Relaxed point defects in CdZnSn2O6 (Pmc21)

Each is one defect in a periodic cell, named by the atoms that it adds and removes. Nearby atoms may have rearranged, and its site needn't be the most stable one. Unless it was free, the lattice is the bulk crystal's, which may come from another functional.

O in place of one Zn atom (Cd8O49Sn16Zn7, charge +1, atomic moments summing to 0.9 μB), loosely relaxed in r2SCAN:
80
Lattice="0 10.7886 0 0 0 -10.9167 -7.8657 5.3943 -5.4584" pbc="T T T"
Cd -7.833 9.35 -16.092
Cd -7.848 14.693 -16.13
O -6.412 7.784 -14.764
O -6.405 13.198 -14.767
O -7.862 10.027 -13.902
Sn -5.881 4.089 -13.685
Sn -5.817 9.457 -13.649
O -3.934 8.72 -13.502
O -3.933 3.418 -13.199
O -5.373 5.858 -12.769
O -5.384 11.283 -12.805
O -6.422 13.843 -12.05
O -6.359 8.403 -12.015
O -7.863 6.134 -11.181
O -7.792 11.475 -11.182
Zn -3.899 3.991 -11.103
Sn -2.015 1.396 -11.02
Sn -5.884 6.731 -10.966
Sn -1.97 6.724 -10.95
Sn -5.841 12.19 -11.035
O -3.929 9.846 -10.496
O -3.931 12.839 -10.548
O -3.933 7.025 -10.23
O -5.39 4.909 -10.07
O -2.456 4.916 -10.037
O -5.107 10.435 -9.909
O -2.781 10.458 -9.868
O -1.596 2.331 -9.265
O -1.545 7.833 -9.289
O -6.346 7.852 -9.323
O -6.305 13.154 -9.312
O -7.805 10.084 -8.49
O -0.061 10.079 -8.494
O -7.865 15.421 -8.447
Zn -3.898 12.252 -8.302
Sn -5.861 4.055 -8.212
Sn -1.991 4.059 -8.2
Zn -3.919 6.811 -8.198
Sn -5.855 9.429 -8.106
Sn -2.005 9.428 -8.095
Cd -7.841 6.816 -7.965
Cd -0.011 6.821 -7.966
Cd -0.014 1.466 -7.941
Cd -7.83 12.26 -7.937
O -3.932 3.404 -7.718
O -3.932 8.762 -7.646
O -5.411 5.835 -7.302
O -2.46 5.823 -7.27
O -5.36 11.24 -7.301
O -2.496 11.222 -7.262
O -6.435 8.319 -6.555
O -6.37 13.756 -6.582
O -1.528 2.991 -6.539
O -1.444 8.333 -6.524
Zn -3.915 3.927 -5.589
Sn -5.896 6.68 -5.464
Sn -5.858 12.097 -5.479
Sn -2.002 12.095 -5.458
Sn -1.958 6.676 -5.448
Zn -3.92 9.275 -5.443
Cd -0.003 3.907 -5.206
Cd -0.013 9.348 -5.174
O -3.93 7.316 -5.061
O -3.933 12.779 -4.97
O -5.378 4.911 -4.583
O -5.402 10.314 -4.589
O -2.463 10.321 -4.559
O -2.495 4.925 -4.549
O -1.485 2.395 -3.813
O -1.473 7.768 -3.814
Zn -3.923 6.804 -2.912
Zn -3.919 12.262 -2.875
Sn -1.974 4.093 -2.751
Sn -2.044 9.454 -2.714
O -2.482 11.275 -1.863
O -2.517 5.843 -1.817
O -1.471 3.073 -1.094
O -1.527 8.416 -1.066
O -0.069 0.689 -0.262
O 0.001 6.13 -0.27

O in place of one Sn atom (Cd8O49Sn15Zn8, charge +2, atomic moments summing to 1.7 μB), loosely relaxed in r2SCAN:
80
Lattice="0 10.7886 0 0 0 -10.9167 -7.8657 5.3943 -5.4584" pbc="T T T"
Cd -7.811 9.303 -16.182
Cd -7.792 14.851 -16.189
O -6.251 7.169 -15.036
O -6.415 13.322 -14.844
O -7.824 10.029 -13.981
Sn -5.887 4.072 -13.598
Sn -5.809 9.609 -13.612
Cd -7.824 12.269 -13.427
O -3.974 3.449 -13.204
O -3.975 8.813 -13.146
O -5.452 11.417 -12.853
O -5.359 5.866 -12.813
O -2.747 11.165 -12.592
O -6.506 8.267 -12.281
O -6.457 13.787 -12.016
O -1.765 3.19 -11.816
O -1.615 8.521 -11.848
O -7.85 6.117 -11.164
O -7.849 11.492 -11.231
Zn -3.736 3.968 -11.067
Sn -5.846 6.719 -10.982
Zn -3.773 9.375 -11.026
Sn -5.855 12.135 -10.951
Sn -1.984 6.74 -10.885
Sn -2.081 12.136 -10.915
Cd -7.804 9.325 -10.707
O -3.967 7.431 -10.519
O -3.975 12.829 -10.386
O -5.391 4.862 -10.159
O -5.4 10.296 -10.15
O -2.57 5.069 -9.853
O -2.597 10.445 -9.818
O -6.482 7.892 -9.435
O -6.492 13.169 -9.334
O -1.45 2.404 -9.243
O -1.708 7.677 -9.092
O -0.006 10.038 -8.494
Zn -3.663 6.889 -8.353
Sn -5.847 9.526 -8.275
Zn -3.809 12.179 -8.294
Sn -5.815 14.747 -8.286
Sn -1.956 4.078 -8.186
Sn -1.996 9.484 -8.122
Cd -0.069 1.393 -7.91
O -5.32 5.902 -7.931
O -3.901 3.346 -7.757
Cd -7.539 6.825 -7.797
O -3.956 8.819 -7.661
O -5.358 11.288 -7.335
O -2.423 11.258 -7.181
O -2.571 5.72 -7.088
O -6.461 8.409 -6.71
O -6.363 13.801 -6.598
O -1.559 8.404 -6.458
O -1.633 3.08 -6.388
Zn -3.58 3.869 -5.73
O -7.854 11.555 -5.687
Zn -3.929 9.257 -5.592
Sn -5.836 12.127 -5.492
Sn -1.916 6.671 -5.401
Sn -1.96 12.076 -5.351
Cd -0.036 9.341 -5.158
O -5.595 6.468 -5.015
O -3.937 12.783 -4.962
O -5.465 5.107 -4.717
O -3.712 7.471 -4.7
O -5.459 10.208 -4.631
O -2.564 10.331 -4.477
O -2.584 4.972 -4.429
O -1.517 7.8 -3.712
O -1.572 2.235 -3.585
O -0.024 4.701 -3.055
O -0.002 10.091 -2.953
Zn -3.828 12.33 -2.867
Sn -1.971 4.063 -2.714
Zn -3.823 6.862 -2.736
Sn -2.007 9.538 -2.672
Cd -0.002 6.832 -2.418
O -2.466 5.84 -1.736
O -0.221 0.746 -0.389

O in place of one Sn atom (Cd8O49Sn15Zn8, charge -2), loosely relaxed in r2SCAN:
80
Lattice="0 10.7886 0 0 0 -10.9167 -7.8657 5.3943 -5.4584" pbc="T T T"
O -6.422 7.986 -15.154
O -6.49 13.129 -14.823
Sn -5.816 9.534 -13.729
Sn -5.851 14.79 -13.741
Cd -7.764 6.76 -13.538
O -3.959 3.348 -13.197
O -3.952 8.759 -13.221
O -5.503 5.87 -12.892
O -5.4 11.301 -12.835
O -2.582 5.809 -12.665
O -2.708 11.084 -12.575
O -6.472 8.286 -12.271
O -6.473 13.732 -12.126
O -1.811 3.153 -11.806
O -1.589 8.578 -11.772
O -7.851 6.109 -11.196
O -7.836 11.499 -11.167
Zn -3.746 3.96 -11.088
Zn -3.805 9.395 -11.126
Sn -5.847 6.696 -11.008
Sn -5.84 12.134 -11
Sn -2.037 6.777 -10.913
Sn -2.086 12.087 -10.882
Cd -7.779 9.325 -10.697
Cd -0.234 4.045 -10.6
O -3.989 7.451 -10.601
Cd -7.831 14.724 -10.649
O -3.962 12.805 -10.434
O -5.361 4.84 -10.27
O -5.429 10.291 -10.164
O -2.509 5.036 -9.848
O -2.726 10.445 -9.764
O -6.439 7.876 -9.42
O -6.348 13.204 -9.371
O -1.553 2.358 -9.155
O -1.841 7.622 -9.058
O -0.06 9.981 -8.518
O 0.001 4.673 -8.427
O -7.847 10 -8.399
O -7.844 15.429 -8.425
Sn -5.764 4.071 -8.325
Sn -5.805 9.482 -8.288
Zn -3.799 12.182 -8.308
Zn -3.755 6.808 -8.188
Sn -1.986 4.049 -8.084
Sn -2.019 9.453 -8.132
Cd -0.051 6.873 -7.929
Cd -7.715 12.195 -7.923
Cd -7.569 6.763 -7.805
O -3.898 3.333 -7.722
O -5.363 5.885 -7.661
O -4.002 8.769 -7.608
O -5.372 11.266 -7.383
O -2.487 11.194 -7.147
O -2.514 5.709 -7.038
O -6.35 13.726 -6.686
O -6.655 8.551 -6.552
O -1.541 8.397 -6.46
O -1.516 3.007 -6.405
Zn -3.901 4.046 -5.563
O -5.791 7.841 -5.532
Zn -3.858 9.184 -5.462
Sn -5.821 12.13 -5.512
Sn -1.955 12.088 -5.379
Cd -7.52 15.01 -5.362
Sn -1.918 6.689 -5.321
O -3.907 12.795 -4.982
O -3.681 7.376 -4.744
O -5.353 4.803 -4.57
O -5.311 10.372 -4.617
O -2.384 4.869 -4.462
O -2.485 10.328 -4.45
O -1.306 7.782 -3.69
O -1.561 2.191 -3.566
Zn -4.015 6.743 -2.944
Zn -3.811 12.215 -2.89
Sn -1.988 4.022 -2.697
Sn -1.96 9.437 -2.678
O -0.221 0.835 -0.277
O -0.04 6.173 -0.276

O in place of one Sn atom (Cd8O49Sn15Zn8, charge -4), loosely relaxed in r2SCAN:
80
Lattice="0 10.7886 0 0 0 -10.9167 -7.8657 5.3943 -5.4584" pbc="T T T"
Cd -7.715 14.825 -16.153
O -6.539 7.951 -14.709
O -6.299 13.142 -14.708
Sn -5.824 4.073 -13.63
Sn -5.84 9.445 -13.569
Cd -7.836 12.267 -13.359
Cd -7.82 6.807 -13.34
O -3.914 3.37 -13.15
O -3.917 8.979 -13.095
O -5.566 5.817 -12.717
O -5.422 11.294 -12.737
O -6.416 13.774 -12.012
O -6.371 8.376 -11.944
O -1.634 3.093 -11.844
Zn -3.744 3.95 -11.052
O -7.85 6.116 -11.089
Zn -3.851 9.315 -11.068
O -7.833 11.5 -11.147
Sn -5.767 6.678 -10.916
Sn -1.989 6.712 -10.894
Sn -5.845 12.145 -10.932
Sn -1.993 12.099 -10.905
O -3.884 7.401 -10.657
Cd -0.071 3.912 -10.476
O -3.932 12.798 -10.449
O -5.302 4.85 -10.061
O -5.334 10.35 -10.134
O -2.545 10.375 -9.954
O -2.436 4.952 -9.894
O -6.292 7.774 -9.272
O -1.407 7.783 -9.296
O -6.353 13.137 -9.259
O -1.667 2.31 -9.117
O -7.834 10.125 -8.562
O -0.005 10.03 -8.462
Sn -5.78 9.553 -8.351
O -7.864 15.416 -8.439
O -0.033 4.689 -8.294
Zn -3.711 12.229 -8.287
Sn -5.83 4.025 -8.226
Sn -1.972 9.418 -8.205
Sn -2.013 4.085 -8.096
O -3.894 8.776 -8.07
Cd -7.671 6.77 -7.812
O -3.921 3.356 -7.646
Zn -4.129 6.944 -7.479
O -5.242 11.236 -7.299
O -5.536 5.701 -7.229
O -2.43 11.153 -7.178
O -2.533 5.779 -7.115
O -6.751 8.731 -6.779
O -1.473 8.336 -6.561
O -6.376 13.688 -6.587
O -1.501 2.95 -6.484
O -5.504 8.174 -6.224
O -7.805 11.474 -5.653
Zn -3.925 3.976 -5.545
Sn -5.824 12.081 -5.459
Sn -1.957 12.076 -5.378
Sn -1.923 6.668 -5.331
Zn -3.975 9.243 -5.307
Cd 0.001 3.901 -5.193
Cd -0.016 9.331 -5.19
O -3.763 7.33 -5.128
Zn -5.745 6.615 -4.981
O -3.88 12.776 -4.954
O -5.394 4.788 -4.549
O -2.415 4.835 -4.525
O -2.486 10.305 -4.499
O -5.331 10.408 -4.429
O -1.364 7.837 -3.792
O -1.417 2.336 -3.697
Zn -3.957 12.215 -2.836
Sn -1.952 4.065 -2.693
Sn -2.006 9.443 -2.682
Cd -0.005 6.841 -2.384
O -2.488 11.277 -1.813
O -2.335 5.745 -1.694
O -1.444 8.434 -1.023
O -0.061 0.805 -0.185

O in place of one Sn atom (Cd8O49Sn15Zn8, charge +3, atomic moments summing to 2.6 μB), relaxed in r2SCAN:
80
Lattice="0 10.7886 0 0 0 -10.9167 -7.8657 5.3943 -5.4584" pbc="T T T"
Cd -7.853 9.413 -16.099
Cd -7.831 14.678 -16.112
O -6.419 13.245 -14.796
O -7.822 10.105 -13.898
Sn -5.858 4.058 -13.626
Sn -5.795 9.698 -13.558
Cd -7.851 6.78 -13.359
Cd -7.864 12.317 -13.372
O -3.949 3.452 -13.135
O -3.952 8.871 -13.119
O -5.458 5.937 -12.915
O -5.279 11.449 -12.799
O -2.529 5.827 -12.62
O -2.463 11.236 -12.58
O -6.488 8.306 -12.296
O -6.445 13.795 -12.024
O -1.618 8.493 -11.862
O -1.654 3.128 -11.83
O -7.825 11.499 -11.191
O -7.865 6.159 -11.146
Zn -3.77 3.992 -11.041
Sn -5.84 6.745 -10.998
Zn -3.74 9.366 -11.042
Sn -2.004 6.733 -10.874
Sn -5.822 12.17 -10.943
Sn -2.059 12.17 -10.827
Cd -7.823 9.335 -10.699
O -3.959 7.428 -10.513
O -3.934 12.86 -10.326
O -5.326 10.345 -10.156
O -5.401 4.909 -10.144
O -2.535 5.034 -9.852
O -2.501 10.413 -9.869
O -6.453 7.951 -9.487
O -6.467 13.187 -9.332
O -1.321 2.442 -9.24
O -1.735 7.695 -9.085
O -0.006 10.017 -8.469
O -7.857 10.058 -8.415
Zn -3.678 6.893 -8.344
Sn -5.784 9.536 -8.333
Sn -5.842 14.788 -8.261
Zn -3.886 12.242 -8.231
Sn -1.956 4.092 -8.144
Sn -2 9.499 -8.106
Cd -7.705 6.841 -7.979
O -5.373 5.955 -7.904
Cd -7.844 12.237 -7.878
O -3.917 3.391 -7.73
O -3.974 8.809 -7.609
O -5.361 11.268 -7.313
O -2.446 11.285 -7.22
O -2.597 5.748 -7.077
O -6.648 8.511 -6.78
O -6.407 13.747 -6.622
O -1.633 3.092 -6.392
O -1.562 8.422 -6.434
Zn -3.664 3.913 -5.671
O -7.859 6.126 -5.729
Zn -3.903 9.301 -5.549
Sn -5.838 12.112 -5.474
Sn -1.92 6.678 -5.399
Sn -1.986 12.101 -5.392
O -5.596 6.168 -5.216
Cd -0.003 9.376 -5.177
O -3.944 12.778 -4.966
O -5.427 4.792 -4.757
O -6.82 6.664 -4.813
O -3.729 7.513 -4.656
O -5.5 10.17 -4.613
O -2.573 10.374 -4.451
O -2.522 4.979 -4.421
O -1.557 7.768 -3.698
O -1.624 2.292 -3.629
O -0.003 10.056 -2.955
Zn -3.695 12.33 -2.843
Sn -1.981 4.09 -2.678
Zn -3.847 6.878 -2.746
Sn -1.985 9.52 -2.676
O -0.009 6.192 -0.216

O in place of one Sn atom (Cd8O49Sn15Zn8, charge +1, atomic moments summing to 2.6 μB), loosely relaxed in r2SCAN:
80
Lattice="0 10.7886 0 0 0 -10.9167 -7.8657 5.3943 -5.4584" pbc="T T T"
Cd -7.835 9.306 -16.167
Cd -7.749 14.866 -16.228
O -6.223 7.118 -15.101
O -6.417 13.304 -14.865
O -7.812 10.015 -13.973
Sn -5.892 4.058 -13.616
Sn -5.793 9.614 -13.613
Cd -7.824 12.252 -13.457
O -3.98 3.439 -13.224
O -3.963 8.819 -13.142
O -5.396 5.875 -12.853
O -5.429 11.411 -12.852
O -2.745 11.169 -12.579
O -6.479 8.27 -12.273
O -6.527 13.732 -12.086
O -1.786 3.2 -11.811
O -1.612 8.53 -11.847
O -7.856 6.14 -11.176
O -7.844 11.474 -11.237
Zn -3.747 3.975 -11.073
Sn -5.83 6.683 -10.974
Zn -3.782 9.38 -11.029
Sn -5.86 12.148 -10.959
Sn -1.996 6.75 -10.869
Sn -2.096 12.144 -10.904
Cd -7.785 9.306 -10.701
O -3.966 7.435 -10.516
O -3.983 12.827 -10.392
O -5.4 4.814 -10.266
O -5.419 10.301 -10.154
O -2.558 5.066 -9.842
O -2.64 10.461 -9.797
O -6.46 7.871 -9.418
O -6.487 13.21 -9.354
O -1.444 2.399 -9.233
O -1.706 7.677 -9.084
O -0.02 10.03 -8.502
Sn -5.765 4.043 -8.324
Zn -3.806 6.828 -8.271
Sn -5.849 9.521 -8.275
Zn -3.802 12.171 -8.296
Sn -1.955 4.069 -8.176
Sn -2.004 9.467 -8.129
Cd -0.028 1.387 -7.928
Cd -7.836 12.255 -7.882
O -3.878 3.324 -7.766
O -5.342 5.841 -7.655
Cd -7.447 6.788 -7.737
O -3.966 8.812 -7.651
O -5.357 11.282 -7.347
O -2.429 11.244 -7.17
O -2.555 5.717 -7.085
O -6.478 8.449 -6.686
O -6.375 13.774 -6.662
O -1.618 3.095 -6.385
O -1.593 8.433 -6.429
Zn -3.657 3.93 -5.74
Zn -3.887 9.3 -5.594
Sn -5.839 12.135 -5.516
Sn -1.895 6.67 -5.415
Sn -1.959 12.106 -5.359
Cd -0.004 9.362 -5.179
O -5.57 6.381 -5.049
O -3.937 12.8 -4.99
O -5.464 4.991 -4.703
O -3.63 7.554 -4.618
O -5.457 10.213 -4.638
O -2.58 4.991 -4.432
O -2.587 10.386 -4.446
O -1.508 7.817 -3.729
O -1.574 2.249 -3.582
O -0.027 4.717 -3.058
O -0.026 10.113 -2.975
Zn -3.794 12.32 -2.898
Sn -1.974 4.072 -2.714
Zn -3.85 6.847 -2.738
Sn -2.006 9.555 -2.667
O -2.481 5.848 -1.729
O -0.241 0.768 -0.344
O -0.001 6.161 -0.228

O in place of one Sn atom (Cd8O49Sn15Zn8, charge -1, atomic moments summing to 0.9 μB), loosely relaxed in r2SCAN:
80
Lattice="0 10.7886 0 0 0 -10.9167 -7.8657 5.3943 -5.4584" pbc="T T T"
O -6.416 7.883 -15.13
O -6.475 13.142 -14.839
O -7.85 10.048 -13.906
Sn -5.841 4.019 -13.752
Sn -5.803 9.551 -13.712
Cd -7.79 6.76 -13.482
O -3.954 3.365 -13.193
O -3.952 8.761 -13.213
O -5.492 5.884 -12.899
O -5.404 11.326 -12.852
O -2.578 5.816 -12.644
O -2.726 11.095 -12.565
O -6.467 8.294 -12.269
O -6.484 13.738 -12.144
O -1.794 3.164 -11.797
O -1.59 8.584 -11.761
O -7.848 6.134 -11.182
O -7.849 11.508 -11.179
Zn -3.74 3.971 -11.082
Zn -3.795 9.401 -11.116
Sn -5.832 6.698 -11.009
Sn -5.84 12.15 -11.009
Sn -2.022 6.781 -10.897
Sn -2.086 12.097 -10.88
Cd -7.773 9.338 -10.692
Cd -7.825 14.742 -10.666
Cd -0.192 4.039 -10.622
O -3.98 7.458 -10.572
O -3.967 12.819 -10.43
O -5.367 4.837 -10.275
O -5.433 10.298 -10.185
O -2.511 5.046 -9.838
O -2.734 10.463 -9.752
O -6.439 7.883 -9.418
O -6.395 13.207 -9.388
O -1.531 2.354 -9.156
O -1.817 7.622 -9.041
O -0.05 9.996 -8.527
O -7.856 15.399 -8.448
Sn -5.763 4.06 -8.33
Sn -5.777 9.483 -8.314
O -7.818 9.976 -8.339
Zn -3.789 12.173 -8.306
Zn -3.772 6.798 -8.219
Sn -1.985 4.049 -8.097
Sn -2.001 9.459 -8.145
Cd -7.594 6.747 -7.858
Cd -0.021 6.861 -7.95
Cd -7.738 12.199 -7.935
O -3.896 3.325 -7.732
O -5.383 5.883 -7.67
O -3.991 8.767 -7.623
O -5.364 11.248 -7.382
O -2.486 11.185 -7.126
O -2.542 5.708 -7.041
O -6.357 13.707 -6.704
O -6.535 8.437 -6.463
O -1.535 3.041 -6.389
O -1.584 8.437 -6.425
Zn -3.882 4.029 -5.568
O -5.892 7.555 -5.473
Zn -3.775 9.291 -5.525
Sn -5.823 12.118 -5.518
Sn -1.935 6.694 -5.358
Sn -1.954 12.11 -5.374
Cd -7.508 15.012 -5.373
O -3.914 12.781 -4.978
O -3.731 7.467 -4.766
O -5.345 10.305 -4.65
O -5.344 4.809 -4.596
O -2.413 4.922 -4.435
O -2.484 10.367 -4.418
O -1.432 7.74 -3.668
O -1.561 2.224 -3.572
Zn -3.97 6.77 -2.906
Zn -3.8 12.239 -2.887
Sn -1.986 4.039 -2.684
Sn -1.962 9.458 -2.656
O -0.238 0.818 -0.34
O -0.034 6.168 -0.278

O in place of one Sn atom (Cd8O49Sn15Zn8, charge -3, atomic moments summing to 0.9 μB), loosely relaxed in r2SCAN:
80
Lattice="0 10.7886 0 0 0 -10.9167 -7.8657 5.3943 -5.4584" pbc="T T T"
Cd -7.748 14.783 -16.121
O -6.49 7.926 -14.802
O -6.321 13.147 -14.7
Sn -5.827 4.069 -13.617
Sn -5.81 9.445 -13.609
Cd -7.851 12.25 -13.358
Cd -7.771 6.815 -13.346
O -3.91 3.373 -13.132
O -3.912 8.948 -13.113
O -5.406 11.291 -12.752
O -5.551 5.806 -12.696
O -6.392 8.351 -12.004
O -6.396 13.781 -11.995
O -1.599 3.06 -11.866
O -1.466 8.435 -11.928
O -7.848 6.123 -11.083
Zn -3.822 9.321 -11.106
O -7.823 11.505 -11.148
Zn -3.785 3.946 -11.032
Sn -5.77 6.689 -10.908
Sn -2.007 6.717 -10.883
Sn -5.836 12.146 -10.936
Sn -1.978 12.087 -10.886
Cd -7.86 9.304 -10.676
O -3.896 7.422 -10.602
Cd -7.86 14.728 -10.633
Cd -0.125 3.95 -10.468
O -3.915 12.792 -10.42
O -5.323 10.334 -10.17
O -5.3 4.879 -10.016
O -2.431 4.931 -9.907
O -2.556 10.364 -9.929
O -6.314 7.798 -9.269
O -1.446 7.786 -9.268
O -6.343 13.145 -9.254
O -1.605 2.309 -9.12
O -7.828 10.121 -8.564
O -0.006 10.04 -8.451
Sn -5.796 9.58 -8.388
O -7.855 15.41 -8.425
O 0 4.657 -8.309
Zn -3.768 12.239 -8.276
Sn -5.834 4.042 -8.196
Sn -1.976 9.434 -8.181
Sn -2.002 4.066 -8.1
O -3.94 8.811 -7.876
Cd -7.727 6.766 -7.845
O -3.919 3.373 -7.638
Zn -4.04 6.906 -7.482
O -5.288 11.243 -7.309
O -5.52 5.744 -7.191
O -2.443 5.791 -7.155
O -2.468 11.17 -7.174
O -6.796 8.738 -6.771
O -6.374 13.702 -6.569
O -1.515 2.96 -6.472
O -1.463 8.359 -6.543
O -5.632 8.207 -6.157
O -7.813 11.493 -5.638
Zn -3.905 3.937 -5.512
Zn -3.898 9.269 -5.406
Sn -5.829 12.086 -5.446
Sn -1.955 12.079 -5.383
Sn -1.916 6.674 -5.333
O -3.786 7.328 -5.298
Zn -5.797 6.526 -5.132
O -3.887 12.765 -4.944
O -5.376 4.779 -4.532
O -2.422 4.856 -4.522
O -2.465 10.312 -4.491
O -5.304 10.379 -4.48
O -1.386 7.827 -3.788
O -1.446 2.343 -3.698
Zn -3.926 12.22 -2.82
Sn -1.962 4.072 -2.689
Sn -2.002 9.437 -2.682
Cd -0.005 6.85 -2.378
O -2.486 11.255 -1.787
O -2.316 5.757 -1.694
O -0.046 0.771 -0.204

Cd in place of one O atom (Cd9O47Sn16Zn8, charge +2), loosely relaxed in r2SCAN:
80
Lattice="0 10.7886 0 0 0 -10.9167 -7.8657 5.3943 -5.4584" pbc="T T T"
O -6.445 7.865 -14.813
O -6.413 13.225 -14.776
O -7.857 15.48 -13.899
Sn -5.974 9.576 -13.71
Sn -5.907 14.829 -13.635
Cd -7.833 6.876 -13.404
O -3.943 3.418 -13.156
O -5.388 5.843 -12.77
Cd -3.898 8.139 -12.797
O -5.389 11.302 -12.776
O -6.322 8.391 -12.062
O -1.51 3.036 -11.955
O -6.443 13.774 -12.021
Zn -3.894 3.954 -11.05
Sn -5.902 6.681 -10.918
Sn -1.944 6.683 -10.891
Sn -5.86 12.141 -10.938
Sn -1.999 12.136 -10.913
Cd 0 3.966 -10.67
O -3.924 7.408 -10.692
Cd -7.786 9.344 -10.654
Cd -7.858 14.755 -10.668
Cd -0.039 9.336 -10.641
O -3.937 12.799 -10.436
Zn -3.938 9.301 -10.281
O -5.333 4.946 -10.031
O -2.512 4.96 -9.98
O -5.473 10.401 -9.975
O -2.405 10.4 -9.942
O -6.348 7.845 -9.324
O -1.542 7.811 -9.254
O -6.376 13.226 -9.292
O -1.542 2.384 -9.221
O -0.046 4.73 -8.484
O -7.779 15.557 -8.484
Zn -3.907 12.274 -8.324
Sn -5.825 4.092 -8.215
Sn -2.009 4.089 -8.187
Sn -5.916 9.542 -8.155
Zn -3.901 6.873 -8.098
O -3.946 8.818 -8.123
Sn -1.956 9.537 -8.137
Cd -7.823 6.931 -7.935
Cd -0.016 6.891 -7.933
O -3.924 3.419 -7.697
O -5.364 5.859 -7.266
O -5.364 11.306 -7.3
O -2.475 5.851 -7.231
O -2.549 11.265 -7.227
O -6.369 8.418 -6.579
O -1.514 3.104 -6.489
O -1.627 8.488 -6.481
O -6.352 13.874 -6.532
O -0.018 0.752 -5.751
O -0.001 6.131 -5.736
O -7.842 11.539 -5.748
Zn -3.927 3.958 -5.628
Sn -2 1.396 -5.475
Sn -5.919 6.745 -5.498
Sn -1.946 6.745 -5.461
Sn -5.842 12.168 -5.499
Zn -3.852 9.348 -5.299
O -3.94 7.399 -5.108
O -3.931 12.844 -4.958
O -5.369 10.391 -4.585
O -5.301 5.02 -4.491
O -2.59 5.032 -4.46
O -2.464 10.452 -4.491
O -1.486 2.428 -3.802
O -1.461 7.867 -3.84
Zn -3.963 6.089 -3.354
O -0.023 4.703 -2.988
Zn -3.912 12.255 -2.86
Sn -1.967 4.064 -2.704
Sn -1.825 9.611 -2.748
Cd 0.001 6.886 -2.489
O -2.513 5.849 -1.813
O -2.495 11.29 -1.803
O -1.524 8.4 -1.108
O -0.009 0.725 -0.293

Cd in place of one O atom (Cd9O47Sn16Zn8, charge +4), loosely relaxed in r2SCAN:
80
Lattice="0 10.7886 0 0 0 -10.9167 -7.8657 5.3943 -5.4584" pbc="T T T"
O -6.43 13.114 -14.754
O -6.379 7.885 -14.706
Sn -6.025 9.681 -13.73
Sn -6.071 14.738 -13.637
O -3.955 3.474 -13.208
O -5.455 5.781 -12.788
O -5.357 11.306 -12.764
O -5.331 8.517 -12.205
O -2.212 8.58 -12.027
O -6.46 13.714 -12.006
O -1.518 2.987 -11.926
O -7.786 6.248 -11.256
Zn -3.884 3.929 -11.023
Sn -5.763 6.682 -10.936
Sn -2.041 6.686 -10.879
Zn -3.915 9.315 -10.859
Sn -5.867 12.117 -10.898
Sn -2.022 12.109 -10.876
Cd -0.039 4.002 -10.676
Cd -0.123 9.3 -10.672
Cd -7.807 14.833 -10.706
Cd -7.748 9.331 -10.649
O -3.954 12.809 -10.429
O -3.912 7.306 -10.25
O -5.355 4.896 -10.045
O -2.464 4.91 -9.982
O -5.424 10.357 -10.001
O -2.582 10.427 -9.879
O -6.396 7.911 -9.442
O -1.461 7.897 -9.355
O -6.439 13.251 -9.306
O -1.54 2.388 -9.214
O -0.075 4.744 -8.45
O -0.072 10.062 -8.456
O -7.741 15.591 -8.508
O -7.829 10.062 -8.426
Zn -3.868 12.223 -8.337
Sn -5.809 4.076 -8.203
Sn -2.031 4.078 -8.162
Zn -3.924 6.849 -8.22
Sn -5.832 9.51 -8.182
Sn -2.036 9.496 -8.149
Cd -0.002 1.429 -7.989
Cd -7.847 12.229 -7.991
Cd -7.717 6.944 -7.901
Cd -0.126 6.897 -7.874
O -3.93 3.382 -7.65
O -3.943 8.807 -7.667
O -5.375 5.873 -7.265
O -5.366 11.306 -7.312
O -2.486 5.875 -7.236
O -2.515 11.249 -7.196
O -6.419 8.394 -6.573
O -6.493 13.841 -6.571
O -1.398 3.078 -6.503
O -1.513 8.439 -6.484
O -0.027 6.103 -5.658
Zn -3.934 3.92 -5.639
Zn -3.876 9.41 -5.614
Sn -1.973 1.384 -5.47
Sn -5.9 6.748 -5.451
Sn -5.873 12.161 -5.524
Sn -1.989 6.753 -5.425
O -3.949 7.455 -4.978
O -3.932 12.823 -4.977
O -5.349 10.368 -4.599
O -5.377 4.934 -4.534
O -2.54 4.962 -4.474
O -2.478 10.392 -4.511
O -1.47 2.334 -3.765
O -1.634 7.859 -3.673
Zn -3.987 5.375 -3.188
Zn -3.945 12.306 -2.892
Sn -1.839 3.983 -2.681
Sn -1.758 9.739 -2.737
Cd -3.766 7.707 -2.641
O -2.507 5.785 -1.789
O -2.576 11.296 -1.791
O -0.057 6.203 -0.334
O -0.025 0.691 -0.244
